Relaxed structures: InSeO3F

In InSeO3F, one O atom in 12 (2-fold site) was replaced by H, P or As. All runs used one cell of 24 atoms, in which the atoms and the lattice relaxed.

InSeO3F (P21/m), relaxed in r2SCAN+D3(BJ)-ATM:
{"group": "P2_1/m", "cell": {"a": 4.226, "b": 6.743, "c": 6.313, "beta": 96.18}, "sites": [["F", "2e", 0.4556, 0.25, 0.8627], ["In", "2e", 0.0459, 0.75, 0.1265], ["O", "2e", 0.1181, 0.75, 0.4729], ["O", "4f", 0.046, 0.072, 0.1793], ["Se", "2e", 0.1721, 0.25, 0.3658]]}

InSeO3F (P21/m), relaxed in HISS:
{"group": "P2_1/m", "cell": {"a": 4.224, "b": 6.7, "c": 6.301, "beta": 95.29}, "sites": [["F", "2e", 0.4594, 0.25, 0.8654], ["In", "2e", 0.0433, 0.75, 0.1286], ["O", "2e", 0.1029, 0.75, 0.4716], ["O", "4f", 0.0458, 0.0728, 0.1789], ["Se", "2e", 0.1738, 0.25, 0.3591]]}

H substituting for O (2-fold site) in InSeO3F (P21/m), 1 in 12, spin-polarized, relaxed in HSE06:
24
Lattice="3.583 0 6.2877 -4.2587 6.9034 0.0016 -4.2587 -6.9034 0.0016" pbc="T T T"
F -1.938 -1.726 0.597
In -4.091 -1.726 0.819
F -6.314 -1.726 0.888
In -4.123 5.178 0.863
O 0.029 0.422 1.132
O -4.23 3.029 1.133
O -4.169 -4.089 1.155
O -4.169 0.637 1.155
Se -3.789 -5.296 2.294
Se -3.789 1.845 2.294
H -3.924 -1.726 2.54
O 0.091 -1.726 3.047
O -0.832 1.64 3.349
O -5.091 1.811 3.351
Se -1.202 -1.726 4.099
Se -1.364 5.178 4.171
O -4.947 -0.494 5.121
O -0.688 3.946 5.12
O -0.788 -2.933 5.24
O -0.788 -0.519 5.24
F -2.895 1.733 5.431
F 1.364 1.719 5.43
In -0.782 -5.173 5.511
In -0.782 1.722 5.511

H substituting for O (2-fold site) in InSeO3F (P21/m), 1 in 12, spin-polarized, relaxed in PBEsol:
24
Lattice="3.4956 0 6.1815 -4.2533 6.9 0.0575 -4.2533 -6.9 0.0575" pbc="T T T"
F -1.954 -1.725 0.568
In -4.079 -1.725 0.866
In -4.122 5.175 0.876
F -6.307 -1.725 1.085
O -0.018 0.425 1.106
O -4.059 -4.069 1.228
O -4.059 0.619 1.228
O -4.271 3.025 1.163
Se -3.81 -5.324 2.388
Se -3.81 1.874 2.388
H -4.101 -1.725 2.642
O 0.073 -1.725 3.024
O -0.944 1.664 3.309
O -5.197 1.786 3.367
Se -1.287 -1.725 4.024
Se -1.334 5.175 4.057
O -4.938 -0.488 5.121
O -0.685 3.938 5.064
O -0.922 -2.943 5.204
O -0.922 -0.507 5.204
F 1.287 1.695 5.312
F -2.967 1.755 5.369
In -0.854 -5.173 5.482
In -0.854 1.723 5.482

H substituting for O (2-fold site) in InSeO3F (P21/m), 1 in 12, spin-polarized, relaxed in r2SCAN:
24
Lattice="3.5777 0 6.3013 -4.2377 6.8648 -0.0067 -4.2377 -6.8648 -0.0067" pbc="T T T"
F -1.931 -1.716 0.568
In -4.063 -1.716 0.823
In -4.093 5.149 0.828
F -6.263 -1.716 0.892
O 0.016 0.426 1.12
O -4.221 3.006 1.113
O -4.152 -4.036 1.163
O -4.152 0.604 1.163
Se -3.77 -5.263 2.301
Se -3.77 1.83 2.301
H -3.923 -1.716 2.571
O 0.1 -1.716 3.03
O -5.087 1.808 3.349
O -0.85 1.624 3.355
Se -1.197 -1.716 4.093
Se -1.325 5.149 4.15
O -4.865 -0.483 5.103
O -0.627 3.915 5.11
O -0.769 -2.926 5.245
O -0.769 -0.507 5.245
F -2.877 1.742 5.438
F 1.361 1.691 5.444
In -0.773 -5.142 5.524
In -0.773 1.71 5.524

H substituting for O (2-fold site) in InSeO3F (P21/m), 1 in 12, spin-polarized, relaxed in r2SCAN+D3(BJ)-ATM:
24
Lattice="3.5449 0 6.2558 -4.2253 6.8429 0.0085 -4.2253 -6.8429 0.0085" pbc="T T T"
F -1.928 -1.711 0.553
In -4.047 -1.711 0.846
In -4.08 5.132 0.829
F -6.239 -1.711 0.931
O 0.017 0.425 1.11
O -4.209 2.997 1.118
O -4.121 -4.019 1.185
O -4.121 0.598 1.185
Se -3.764 -5.254 2.32
Se -3.764 1.832 2.32
H -3.9 -1.711 2.592
O 0.08 -1.711 3.016
O -0.874 1.61 3.333
O -5.1 1.812 3.342
Se -1.224 -1.711 4.069
Se -1.343 5.132 4.111
O -4.861 -0.479 5.076
O -0.636 3.901 5.068
O -0.805 -2.918 5.225
O -0.805 -0.503 5.225
F -2.892 1.744 5.414
F 1.333 1.678 5.405
In -0.794 -5.125 5.5
In -0.794 1.703 5.5

H substituting for O (2-fold site) in InSeO3F (P21/m), 1 in 12, spin-polarized, relaxed in HISS:
24
Lattice="3.5699 0 6.2661 -4.2326 6.8248 -0.0044 -4.2326 -6.8248 -0.0044" pbc="T T T"
F -1.929 -1.706 0.59
F -6.267 -1.706 0.848
In -4.069 -1.706 0.825
In -4.097 5.119 0.853
O -4.161 -4.034 1.144
O 0.058 0.419 1.13
O -4.161 0.622 1.144
O -4.175 2.994 1.126
Se -3.753 -5.223 2.271
Se -3.753 1.811 2.271
H -3.869 -1.706 2.536
O 0.072 -1.706 3.024
O -0.798 1.611 3.335
O -5.03 1.802 3.331
Se -1.194 -1.706 4.09
Se -1.39 5.119 4.162
O -4.938 -0.486 5.087
O -0.706 3.898 5.091
O -0.766 -2.901 5.213
O -0.766 -0.511 5.213
F -2.871 1.713 5.416
F 1.362 1.7 5.421
In -0.771 -5.113 5.483
In -0.771 1.7 5.483

P substituting for O (2-fold site) in InSeO3F (P21/m), 1 in 12, spin-polarized, relaxed in HSE06:
24
Lattice="3.8386 0 6.6653 -4.2756 6.826 -0.1587 -4.2756 -6.826 -0.1587" pbc="T T T"
F -6.355 -1.706 0.228
In -4.225 -1.706 0.55
In -4.147 5.119 0.742
O -4.376 -4.016 0.904
F -1.994 -1.706 0.856
O -4.376 0.603 0.904
O -4.191 2.981 1.093
O 0.085 0.432 1.251
Se -3.762 -5.099 2.098
Se -3.762 1.686 2.098
P -3.731 -1.706 2.997
O 0.488 -1.706 3.054
O -4.937 1.664 3.299
O -0.661 1.749 3.458
Se -0.739 -1.706 4.183
Se -1.295 5.119 4.45
O -0.285 -2.918 5.318
O -4.986 -0.472 5.344
O -0.285 -0.495 5.318
F -2.708 1.588 5.536
O -0.71 3.885 5.502
In -0.583 -5.124 5.647
In -0.583 1.711 5.647
F 1.568 1.825 5.695

P substituting for O (2-fold site) in InSeO3F (P21/m), 1 in 12, spin-polarized, relaxed in PBEsol:
24
Lattice="3.7708 0 6.59 -4.2613 6.8207 -0.122 -4.2613 -6.8207 -0.122" pbc="T T T"
F -6.324 -1.705 0.177
In -4.21 -1.705 0.593
In -4.11 5.116 0.752
O -4.455 -3.977 0.95
F -1.966 -1.705 1.005
O -4.455 0.566 0.95
O -4.055 2.942 1.087
O 0.206 0.468 1.209
Se -3.778 -5.037 2.164
Se -3.778 1.627 2.164
O 0.515 -1.705 3.006
P -3.728 -1.705 3.051
O -5.025 1.723 3.316
O -0.763 1.687 3.438
Se -0.748 -1.705 4.132
Se -1.375 5.116 4.395
O -0.279 -2.922 5.29
O -0.279 -0.489 5.29
F -2.758 1.58 5.47
O -0.81 3.874 5.487
O -0.81 6.357 5.487
In -0.638 -5.112 5.634
In -0.638 1.701 5.634
F 1.503 1.83 5.592

P substituting for O (2-fold site) in InSeO3F (P21/m), 1 in 12, spin-polarized, relaxed in r2SCAN:
24
Lattice="3.8254 0 6.6922 -4.2467 6.7997 -0.1675 -4.2467 -6.7997 -0.1675" pbc="T T T"
F -6.297 -1.7 0.151
In -4.183 -1.7 0.548
In -4.108 5.1 0.722
O -4.37 -3.973 0.903
F -1.984 -1.7 0.864
O -4.37 0.573 0.903
O -4.158 2.958 1.081
O 0.089 0.441 1.249
Se -3.73 -5.058 2.103
Se -3.73 1.658 2.103
P -3.714 -1.7 3.017
O 0.521 -1.7 3.036
O -4.915 1.652 3.307
O -0.668 1.748 3.474
Se -0.7 -1.7 4.187
Se -1.313 5.1 4.471
O -0.219 -2.916 5.325
O -0.219 -0.484 5.325
O -0.723 3.861 5.534
O -0.723 6.338 5.534
F -2.682 1.549 5.551
In -0.569 -5.097 5.673
In -0.569 1.697 5.673
F 1.565 1.851 5.719

P substituting for O (2-fold site) in InSeO3F (P21/m), 1 in 12, spin-polarized, relaxed in r2SCAN+D3(BJ)-ATM:
24
Lattice="3.8001 0 6.6699 -4.2296 6.7768 -0.1606 -4.2296 -6.7768 -0.1606" pbc="T T T"
F -6.268 -1.694 0.124
In -4.166 -1.694 0.559
In -4.086 5.083 0.723
O -4.37 -3.951 0.909
F -1.976 -1.694 0.897
O -4.37 0.563 0.909
O -4.105 2.941 1.083
O 0.124 0.447 1.244
Se -3.713 -5.024 2.111
Se -3.713 1.636 2.111
P -3.716 -1.694 3.035
O 0.523 -1.694 3.021
O -4.907 1.655 3.303
O -0.678 1.734 3.463
Se -0.696 -1.694 4.174
Se -1.341 5.083 4.463
O -0.209 -2.908 5.309
O -0.209 -0.48 5.309
F -2.682 1.529 5.528
O -0.758 3.845 5.53
O -0.758 6.32 5.53
In -0.577 -5.077 5.661
In -0.577 1.689 5.661
F 1.548 1.859 5.688

P substituting for O (2-fold site) in InSeO3F (P21/m), 1 in 12, spin-polarized, relaxed in HISS:
24
Lattice="3.8263 0 6.663 -4.244 6.7506 -0.169 -4.244 -6.7506 -0.169" pbc="T T T"
F -6.305 -1.688 0.211
In -4.196 -1.688 0.538
In -4.121 5.063 0.737
F -1.997 -1.688 0.828
O -4.323 -3.97 0.882
O -4.323 0.595 0.882
O -4.165 2.956 1.102
O 0.079 0.42 1.271
Se -3.712 -5.037 2.069
Se -3.712 1.662 2.069
P -3.726 -1.688 2.983
O 0.474 -1.688 3.05
O -4.854 1.616 3.281
O -0.611 1.759 3.45
Se -0.73 -1.688 4.179
Se -1.289 5.063 4.465
O -0.276 -2.889 5.298
O -0.276 -0.487 5.298
F -2.671 1.557 5.529
O -0.708 3.839 5.503
O -0.708 6.287 5.503
In -0.56 -5.064 5.624
In -0.56 1.689 5.624
F 1.573 1.818 5.698

As substituting for O (2-fold site) in InSeO3F (P21/m), 1 in 12, spin-polarized, relaxed in HSE06:
24
Lattice="3.8559 0 6.6946 -4.2906 6.8326 -0.1625 -4.2906 -6.8326 -0.1625" pbc="T T T"
F -6.39 -1.708 0.144
In -4.286 -1.708 0.519
In -4.141 5.124 0.771
O -4.46 -4.045 0.87
O -4.46 0.629 0.87
F -1.962 -1.708 0.968
O -4.106 2.992 1.128
O 0.184 0.424 1.291
Se -3.777 -5.063 2.089
Se -3.777 1.647 2.089
As -3.715 -1.708 3.018
O 0.549 -1.708 3.079
O -4.954 1.663 3.296
O -0.663 1.753 3.458
Se -0.7 -1.708 4.179
Se -1.368 5.124 4.547
O -0.279 -2.919 5.325
O -0.279 -0.497 5.325
F -2.725 1.597 5.515
In -0.59 -5.129 5.644
In -0.59 1.713 5.644
O -0.745 3.885 5.576
O -0.745 6.364 5.576
F 1.566 1.819 5.678

As substituting for O (2-fold site) in InSeO3F (P21/m), 1 in 12, spin-polarized, relaxed in PBEsol:
24
Lattice="3.7943 0 6.6353 -4.2676 6.8048 -0.135 -4.2676 -6.8048 -0.135" pbc="T T T"
F -6.354 -1.701 0.054
In -4.277 -1.701 0.561
In -4.097 5.104 0.78
O -4.54 -3.998 0.904
O -4.54 0.596 0.904
F -1.932 -1.701 1.132
O -3.926 2.937 1.109
O 0.342 0.465 1.244
Se -3.778 -4.981 2.142
Se -3.778 1.579 2.142
O 0.577 -1.701 3.038
As -3.714 -1.701 3.07
O -5.016 1.736 3.302
O -0.749 1.667 3.437
Se -0.703 -1.701 4.142
Se -1.456 5.104 4.514
O -0.253 -2.915 5.309
O -0.253 -0.487 5.309
F -2.755 1.573 5.428
In -0.627 -5.1 5.635
In -0.627 1.697 5.635
F 1.513 1.829 5.563
O -0.841 3.859 5.581
O -0.841 6.348 5.581

As substituting for O (2-fold site) in InSeO3F (P21/m), 1 in 12, spin-polarized, relaxed in r2SCAN:
24
Lattice="3.8249 0 6.7109 -4.2565 6.8024 -0.1626 -4.2565 -6.8024 -0.1626" pbc="T T T"
F -6.323 -1.701 0.088
In -4.224 -1.701 0.53
In -4.1 5.102 0.755
O -4.437 -3.993 0.88
O -4.437 0.592 0.88
F -1.966 -1.701 0.961
O -4.067 2.962 1.116
O 0.189 0.439 1.279
Se -3.739 -5.02 2.106
Se -3.739 1.619 2.106
As -3.712 -1.701 3.057
O 0.564 -1.701 3.057
O -4.929 1.656 3.31
O -0.673 1.745 3.473
Se -0.679 -1.701 4.183
Se -1.406 5.102 4.567
O -0.226 -2.916 5.331
O -0.226 -0.485 5.331
F -2.703 1.554 5.528
O -0.778 3.858 5.608
O -0.778 6.345 5.608
In -0.583 -5.099 5.673
In -0.583 1.698 5.673
F 1.553 1.848 5.69

As substituting for O (2-fold site) in InSeO3F (P21/m), 1 in 12, spin-polarized, relaxed in r2SCAN+D3(BJ)-ATM:
24
Lattice="3.7908 0 6.6816 -4.2374 6.7725 -0.151 -4.2374 -6.7725 -0.151" pbc="T T T"
F -6.295 -1.693 0.063
In -4.212 -1.693 0.55
In -4.078 5.079 0.764
O -4.444 -3.97 0.89
O -4.444 0.583 0.89
F -1.961 -1.693 1.004
O -3.981 2.939 1.12
O 0.257 0.448 1.271
Se -3.719 -4.976 2.119
Se -3.719 1.59 2.119
O 0.553 -1.693 3.043
As -3.72 -1.693 3.085
O -4.922 1.668 3.305
O -0.684 1.718 3.456
Se -0.688 -1.693 4.171
Se -1.445 5.079 4.562
O -0.225 -2.905 5.317
O -0.225 -0.481 5.317
F -2.707 1.531 5.488
F 1.531 1.855 5.639
O -0.826 3.837 5.609
O -0.826 6.322 5.609
In -0.595 -5.073 5.657
In -0.595 1.687 5.657

As substituting for O (2-fold site) in InSeO3F (P21/m), 1 in 12, spin-polarized, relaxed in HISS:
24
Lattice="3.8386 0 6.6975 -4.2543 6.7566 -0.1723 -4.2543 -6.7566 -0.1723" pbc="T T T"
F -6.327 -1.689 0.14
In -4.233 -1.689 0.507
O -4.383 -4 0.846
O -4.383 0.622 0.846
In -4.11 5.067 0.764
F -1.979 -1.689 0.9
O -4.115 2.974 1.153
O 0.139 0.404 1.325
Se -3.726 -5.01 2.064
Se -3.726 1.632 2.064
As -3.708 -1.689 3.008
O 0.544 -1.689 3.078
O -4.869 1.598 3.283
O -0.614 1.781 3.455
Se -0.687 -1.689 4.175
Se -1.356 5.067 4.566
O -0.269 -2.89 5.307
O -0.269 -0.488 5.307
F -2.686 1.562 5.52
In -0.568 -5.069 5.624
In -0.568 1.691 5.624
O -0.731 3.837 5.579
O -0.731 6.298 5.579
F 1.568 1.816 5.692
